Relaxed crystal structures

BaSr3O4 (Pm-3m), relaxed in r2SCAN:
{"group": "Pm-3m", "cell": {"a": 5.272}, "sites": [["Ba", "1a", 0, 0, 0], ["Sr", "3c", 0, 0.5, 0.5], ["O", "1b", 0.5, 0.5, 0.5], ["O", "3d", 0.5, 0, 0]]}

SrSe (Fm-3m), relaxed in r2SCAN:
{"group": "Fm-3m", "cell": {"a": 6.275}, "sites": [["Sr", "4a", 0, 0, 0], ["Se", "4b", 0.5, 0.5, 0.5]]}

Sr2PCl (R-3m), relaxed in r2SCAN:
{"group": "R-3m", "cell": {"a": 4.427, "c": 21.266}, "sites": [["Sr", "6c", 0, 0, 0.2603], ["P", "3a", 0, 0, 0], ["Cl", "3b", 0, 0, 0.5]]}

SrS (Fm-3m), relaxed in r2SCAN:
{"group": "Fm-3m", "cell": {"a": 6.043}, "sites": [["Sr", "4a", 0, 0, 0], ["S", "4b", 0.5, 0.5, 0.5]]}

Sr4PS2Cl (Cmmm), relaxed in r2SCAN:
{"group": "Cmmm", "cell": {"a": 12.253, "b": 8.629, "c": 4.345}, "sites": [["Sr", "4g", 0.24, 0, 0], ["Sr", "4j", 0, 0.231, 0.5], ["P", "2a", 0, 0, 0], ["Cl", "2b", 0.5, 0, 0], ["S", "4f", 0.25, 0.25, 0.5]]}

Sr4PS2Cl (I4/mmm), relaxed in r2SCAN:
{"group": "I4/mmm", "cell": {"a": 6.078, "c": 12.318}, "sites": [["P", "2a", 0, 0, 0], ["Cl", "2b", 0, 0, 0.5], ["S", "4d", 0, 0.5, 0.25], ["Sr", "4c", 0, 0.5, 0], ["Sr", "4e", 0, 0, 0.2375]]}

SrMgSe2 (R-3m), relaxed in r2SCAN:
{"group": "R-3m", "cell": {"a": 4.154, "c": 20.379}, "sites": [["Mg", "3a", 0, 0, 0], ["Sr", "3b", 0, 0, 0.5], ["Se", "6c", 0, 0, 0.2609]]}

NaSr2LaSe4 (Cmmm), relaxed in r2SCAN:
{"group": "Cmmm", "cell": {"a": 12.431, "b": 8.763, "c": 4.406}, "sites": [["Se", "4g", 0.2441, 0, 0], ["Se", "4j", 0, 0.239, 0.5], ["La", "2a", 0, 0, 0], ["Na", "2b", 0.5, 0, 0], ["Sr", "4f", 0.25, 0.25, 0.5]]}

NaSr2YSe4 (Cmmm), relaxed in r2SCAN:
{"group": "Cmmm", "cell": {"a": 12.25, "b": 8.73, "c": 4.288}, "sites": [["Se", "4g", 0.2375, 0, 0], ["Se", "4j", 0, 0.229, 0.5], ["Y", "2a", 0, 0, 0], ["Na", "2b", 0.5, 0, 0], ["Sr", "4f", 0.25, 0.25, 0.5]]}

NaSr2LaSe4 (I4/mmm), relaxed in r2SCAN:
{"group": "I4/mmm", "cell": {"a": 6.159, "c": 12.54}, "sites": [["La", "2a", 0, 0, 0], ["Na", "2b", 0, 0, 0.5], ["Sr", "4d", 0, 0.5, 0.25], ["Se", "4c", 0, 0.5, 0], ["Se", "4e", 0, 0, 0.2388]]}

KSr2PCl2 (P-3m1), relaxed in r2SCAN:
{"group": "P-3m1", "cell": {"a": 4.43, "c": 10.742}, "sites": [["P", "1a", 0, 0, 0], ["K", "1b", 0, 0, 0.5], ["Sr", "2d", "1/3", "2/3", 0.1444], ["Cl", "2d", "2/3", "1/3", 0.331]]}

NaSr2ScSe4 (Cmmm), relaxed in r2SCAN:
{"group": "Cmmm", "cell": {"a": 12.082, "b": 8.694, "c": 4.198}, "sites": [["Se", "4g", 0.2305, 0, 0], ["Se", "4j", 0, 0.2177, 0.5], ["Sc", "2a", 0, 0, 0], ["Na", "2b", 0.5, 0, 0], ["Sr", "4f", 0.25, 0.25, 0.5]]}

KSr2ScSe4 (Cmmm), relaxed in r2SCAN:
{"group": "Cmmm", "cell": {"a": 12.231, "b": 8.883, "c": 4.218}, "sites": [["Se", "4g", 0.2277, 0, 0], ["Se", "4j", 0, 0.2092, 0.5], ["Sc", "2a", 0, 0, 0], ["K", "2b", 0.5, 0, 0], ["Sr", "4f", 0.25, 0.25, 0.5]]}

KSr2ScSe4 (P2/c), relaxed in r2SCAN:
{"group": "P2/c", "cell": {"a": 7.677, "b": 8.528, "c": 7.375, "beta": 109.18}, "sites": [["Sc", "2e", 0, 0.1221, 0.25], ["Sr", "2e", 0, 0.6287, 0.25], ["Sr", "2f", 0.5, 0.3675, 0.25], ["K", "2f", 0.5, 0.8782, 0.25], ["Se", "4g", 0.205, 0.1113, 0.0093], ["Se", "4g", 0.2342, 0.3621, 0.4753]]}

KSr2ScSe4 (C2/m), relaxed in r2SCAN:
{"group": "C2/m", "cell": {"a": 14.102, "b": 4.252, "c": 7.68, "beta": 102.92}, "sites": [["Sc", "2a", 0, 0, 0], ["K", "2d", 0, 0.5, 0.5], ["Sr", "4i", 0.2382, 0, 0.7434], ["Se", "4i", 0.1246, 0, 0.3338], ["Se", "4i", 0.6105, 0, 0.9016]]}
